Relaxed structures: I4/m Ba2CaWO6(001) on F-43m GaAs(100)

1 cell of Ba2CaWO6(001) on 2 of GaAs(100), with [010] along [001]; the film is strained by −4.6% and −4.6% in the plane and +3.7% along its normal. The learned potential PET-MAD placed the film on the substrate, for up to three pairs of terminations. DFT then relaxed up to 6 Å on each side of the interface, with the rest of the substrate held and the rest of the film rigid, and the same atoms of each slab alone.

The interface (16 As, 10 Ba, 5 Ca, 16 Ga, 30 O and 5 W atoms), relaxed in r2SCAN+rVV10:
82
Lattice="3.9949 3.9949 0 -3.9949 3.9949 0 0 0 57.6" pbc="T T F"
Ga -3.994 3.994 7.231
As -0.006 2.286 7.325
As -0.003 5.702 7.325
Ga 1.994 1.995 8.833
Ga 1.993 5.991 8.832
As -2 3.992 10.28
As 1.999 3.991 10.279
Ga 0 0 11.688
Ga 0 3.995 11.688
As 0 1.998 13.1
As 0 5.992 13.1
Ga -1.998 1.998 14.513
Ga 1.998 1.998 14.513
As -1.998 3.995 15.925
As 1.997 3.995 15.925
Ga 0 0 17.338
Ga 0 3.995 17.338
As 0 1.998 18.75
As 0 5.992 18.75
Ga -1.998 1.998 20.162
Ga 1.998 1.998 20.162
As -1.998 3.995 21.575
As 1.997 3.995 21.575
Ga 0 0 22.993
Ga 0 3.995 22.979
As 0 2.007 24.393
As 0 5.983 24.393
Ga -1.997 1.998 25.805
Ga 1.997 1.998 25.806
As -2.242 3.995 27.282
As 2.243 3.996 27.282
Ga 0 3.996 28.038
O 0 3.996 29.922
Ba -1.998 1.999 30.218
Ba 1.998 1.999 30.203
O 0 0.005 30.472
W 0 0.003 32.365
O 0.446 1.853 32.361
O -2.146 3.551 32.386
Ca 0 3.997 32.389
O 2.147 4.444 32.387
O -0.445 6.142 32.357
O 0.001 0.002 34.342
Ba -1.997 2.001 34.583
Ba 1.999 2 34.573
O 0.001 3.999 34.769
Ca 0 0.003 36.728
O -0.322 2.145 36.734
O 1.855 3.675 36.732
W 0.001 3.998 36.731
O -1.853 4.316 36.733
O 0.321 5.851 36.735
O 0.002 3.998 38.691
Ba -1.997 1.999 38.903
Ba 1.998 2 38.904
O 0.002 0.004 39.118
W 0.001 0.003 41.075
O 0.321 1.857 41.079
O -2.14 3.675 41.076
Ca 0 3.998 41.072
O 2.142 4.316 41.077
O -0.322 6.14 41.079
O 0.002 0.003 43.036
Ba -1.997 2 43.248
Ba 1.998 1.999 43.247
O 0.002 3.999 43.462
Ca 0 0.002 45.371
O -0.404 2.146 45.442
O 1.849 3.591 45.399
W 0.001 3.995 45.445
O -1.846 4.398 45.401
O 0.401 5.846 45.452
O 0.001 3.99 47.375
Ba -1.997 1.998 47.605
Ba -1.987 5.994 47.598
O 0.004 0.01 47.765
O -2.105 3.983 49.468
O 2.11 4.019 49.466
W 0.002 0.003 49.668
Ca 0.002 3.992 50.148
O 0.019 1.668 50.385
O -0.018 6.319 50.362

The strained slab of I4/m Ba2CaWO6(001) alone (10 Ba, 5 Ca, 30 O and 5 W atoms), relaxed in r2SCAN+rVV10:
50
Lattice="3.9949 3.9949 0 -3.9949 3.9949 0 0 0 33.6" pbc="T T F"
O -0.022 3.967 6.626
Ba -1.988 2.017 6.844
Ba 1.99 2.012 6.844
O 0.01 0.012 7.014
Ca -0.001 4.004 8.917
W 0.001 0.008 8.97
O 0.472 1.843 8.979
O -2.16 3.53 8.983
O 2.16 4.475 8.964
O -0.474 6.163 8.968
O 3.988 4.001 10.929
Ba -1.995 2.001 11.182
Ba 1.999 2.001 11.182
O 0.002 4.002 11.374
Ca 0 0.006 13.328
O -0.322 2.147 13.334
O 1.855 3.677 13.331
W 0.001 4 13.33
O -1.853 4.318 13.332
O 0.321 5.854 13.335
O 0.002 4 15.291
Ba -1.997 2.001 15.503
Ba 1.998 2.002 15.503
O 0.002 0.006 15.717
W 0.001 0.005 17.675
O 0.321 1.859 17.679
O -2.14 3.677 17.675
Ca 0 4.001 17.672
O 2.142 4.318 17.677
O -0.322 6.142 17.678
O 0.002 0.005 19.635
Ba -1.997 2.002 19.848
Ba 1.998 2.001 19.847
O 0.002 4.001 20.062
Ca 0 0.004 21.971
O -0.404 2.148 22.041
O 1.849 3.593 21.998
W 0.001 3.997 22.044
O -1.846 4.4 22
O 0.401 5.848 22.051
O 0.001 3.992 23.975
Ba -1.997 2.001 24.204
Ba -1.987 5.996 24.198
O 0.004 0.013 24.365
O -2.105 3.985 26.067
O 2.11 4.022 26.065
W 0.002 0.006 26.267
Ca 0.002 3.995 26.748
O 0.019 1.67 26.984
O -0.018 6.321 26.961

The interface (16 As, 10 Ba, 5 Ca, 16 Ga, 30 O and 5 W atoms), relaxed in r2SCAN+rVV10:
82
Lattice="3.9949 3.9949 0 -3.9949 3.9949 0 0 0 57.6" pbc="T T F"
Ga -3.994 3.994 7.274
As -0.006 2.286 7.369
As -0.003 5.702 7.369
Ga 1.994 1.995 8.877
Ga 1.993 5.991 8.876
As -2 3.992 10.324
As 1.999 3.991 10.323
Ga 0 0 11.732
Ga 0 3.995 11.732
As 0 1.998 13.144
As 0 5.992 13.144
Ga -1.998 1.998 14.557
Ga 1.998 1.998 14.557
As -1.998 3.995 15.969
As 1.997 3.995 15.969
Ga 0 0 17.382
Ga 0 3.995 17.382
As 0 1.998 18.794
As 0 5.992 18.794
Ga -1.998 1.998 20.206
Ga 1.998 1.998 20.206
As -1.998 3.995 21.619
As 1.997 3.995 21.619
Ga 0.007 3.993 23.018
Ga 3.985 3.994 23.039
As -0.014 2.012 24.44
As -0.015 5.975 24.438
Ga -2.017 2.04 25.857
Ga -2.014 5.946 25.858
As 2.266 3.995 27.215
As -2.253 3.994 27.421
Ga 0.032 3.98 27.932
O 0.053 3.939 29.85
Ca 2.361 3.993 30.133
O -3.487 4.044 30.716
W -1.683 3.994 30.714
O -1.642 2.135 30.783
O -1.543 5.848 30.764
O -1.409 3.996 32.56
Ba 0.359 1.946 32.725
Ba 0.36 6.034 32.72
O 2.263 4 32.963
O 0.21 7.632 34.834
O -1.228 1.869 34.902
O 1.958 2.163 34.931
W 2.334 4.016 34.886
Ca -1.631 4.01 34.978
O 0.501 4.443 34.951
O 2.362 4.023 36.874
Ba 0.363 2.024 37.086
Ba 0.364 6.02 37.086
O -1.633 4.024 37.3
O -1.956 2.17 39.261
O 0.22 3.7 39.258
W -1.633 4.023 39.258
Ca 2.361 4.024 39.255
O -3.487 4.341 39.26
O -1.314 5.877 39.262
O -1.633 4.023 41.218
Ba 0.364 2.025 41.431
Ba 0.364 6.019 41.43
O 2.362 4.024 41.645
O -1.314 1.882 43.606
O 2.039 2.17 43.605
Ca -1.634 4.024 43.599
W 2.362 4.023 43.602
O 0.508 4.341 43.604
O 0.22 7.695 43.602
O 2.362 4.022 45.553
Ba 0.365 2.026 45.753
Ba 0.364 6.021 45.752
O -1.633 4.024 46.003
O -2.101 2.188 47.959
O 0.203 3.554 47.959
W -1.632 4.024 47.963
Ca 2.362 4.024 48.022
O -3.467 4.487 47.965
O -1.167 5.858 47.962
O -1.63 4.02 49.921
Ba 0.375 2.032 50.089
Ba 0.37 6.02 50.087
O 2.344 4.013 50.318

The strained slab of I4/m Ba2CaWO6(001) alone (10 Ba, 5 Ca, 30 O and 5 W atoms), relaxed in r2SCAN+rVV10:
50
Lattice="3.9949 3.9949 0 -3.9949 3.9949 0 0 0 33.6" pbc="T T F"
O -1.655 2.354 6.636
O -1.631 5.69 6.625
Ca 2.352 4.022 6.85
W -1.643 4.025 7.34
O -3.528 4.036 7.54
O 0.242 4.013 7.539
O -1.642 4.029 9.241
Ba 0.354 2.026 9.397
Ba 0.357 6.021 9.406
O 2.352 4.021 9.622
O -1.236 1.879 11.546
O 1.942 2.174 11.55
Ca -1.643 4.024 11.627
W 2.352 4.023 11.559
O 0.505 4.433 11.599
O 0.204 7.609 11.599
O 2.352 4.024 13.539
Ba 0.354 2.026 13.751
Ba 0.354 6.021 13.752
O -1.643 4.026 13.966
O -1.966 2.171 15.926
O 0.211 3.702 15.924
W -1.643 4.025 15.923
Ca 2.351 4.025 15.92
O -3.497 4.343 15.925
O -1.324 5.878 15.927
O -1.643 4.024 17.884
Ba 0.354 2.026 18.096
Ba 0.354 6.021 18.095
O 2.352 4.026 18.31
O -1.323 1.883 20.271
O 2.029 2.171 20.271
Ca -1.644 4.025 20.264
W 2.352 4.025 20.267
O 0.498 4.343 20.269
O 0.211 7.696 20.268
O 2.352 4.024 22.219
Ba 0.355 2.027 22.419
Ba 0.354 6.023 22.418
O -1.643 4.025 22.669
O -2.111 2.19 24.624
O 0.193 3.555 24.625
W -1.642 4.025 24.628
O -3.477 4.489 24.63
O -1.176 5.859 24.628
Ca 2.352 4.025 24.687
O -1.639 4.021 26.586
Ba 0.365 2.033 26.754
Ba 0.36 6.021 26.753
O 2.335 4.014 26.983

The interface (16 As, 10 Ba, 5 Ca, 16 Ga, 30 O and 5 W atoms), relaxed in r2SCAN+rVV10:
82
Lattice="3.9949 3.9949 0 -3.9949 3.9949 0 0 0 60.48" pbc="T T F"
As 0.002 5.972 7.801
Ga -1.498 5.989 9.586
Ga 1.494 5.989 9.593
As -1.999 3.994 10.912
As 1.998 3.991 10.914
Ga 0 0.022 12.345
Ga -0.001 3.974 12.344
As 0 1.998 13.76
As 0 5.992 13.76
Ga -1.998 1.998 15.173
Ga 1.998 1.998 15.173
As -1.998 3.995 16.585
As 1.997 3.995 16.585
Ga 0 0 17.998
Ga 0 3.995 17.998
As 0 1.998 19.41
As 0 5.992 19.41
Ga -1.998 1.998 20.822
Ga 1.998 1.998 20.822
As -1.998 3.995 22.235
As 1.997 3.995 22.235
Ga 0 0 23.647
Ga 0 3.995 23.647
As -0.005 1.998 25.027
As 0.007 5.992 25.08
Ga -1.95 1.998 26.486
Ga 1.953 1.998 26.462
As -2.003 4.008 27.893
As 1.998 3.983 27.893
Ga -0.005 4.393 29.301
Ga -0.005 7.57 29.31
As 0.482 1.995 30.514
O 0.03 2.002 32.332
Ba -1.803 3.989 32.483
Ba 2.203 4 32.481
O 0.22 5.969 32.752
O 2.324 2.442 34.627
Ca 0.174 1.992 34.71
O -3.37 3.836 34.656
O -0.288 4.138 34.672
O 2.021 5.525 34.705
W 0.181 5.981 34.656
O 0.153 5.991 36.634
Ba -1.828 3.978 36.873
Ba 2.168 3.976 36.874
O 0.175 1.984 37.069
W 0.171 1.982 39.031
O -1.684 2.3 39.033
O 0.49 3.836 39.035
O 3.843 4.124 39.034
O -1.971 5.654 39.031
Ca 0.169 5.978 39.028
O 0.171 1.982 40.991
Ba -1.827 3.979 41.204
Ba 2.167 3.978 41.203
O 0.171 5.979 41.418
Ca 0.169 1.983 43.372
O -3.505 3.836 43.379
O -0.152 4.124 43.378
O 2.024 5.654 43.376
W 0.171 5.977 43.375
O -1.684 6.295 43.377
O 0.171 5.977 45.335
Ba -1.828 3.978 45.547
Ba 2.167 3.979 45.548
O 0.171 1.984 45.762
W 0.17 1.98 47.745
O -1.677 2.382 47.701
O 3.76 4.126 47.741
O -1.977 5.57 47.699
Ca 0.17 5.976 47.671
O 0.571 3.83 47.752
O 0.17 1.974 49.675
Ba -1.818 3.979 49.898
Ba 2.167 3.978 49.905
O 0.173 5.985 50.065
O -1.936 1.967 51.768
O -1.716 5.999 51.766
W 0.172 5.978 51.968
Ca 0.171 1.977 52.448
O 0.152 4.304 52.661
O 0.188 7.642 52.684
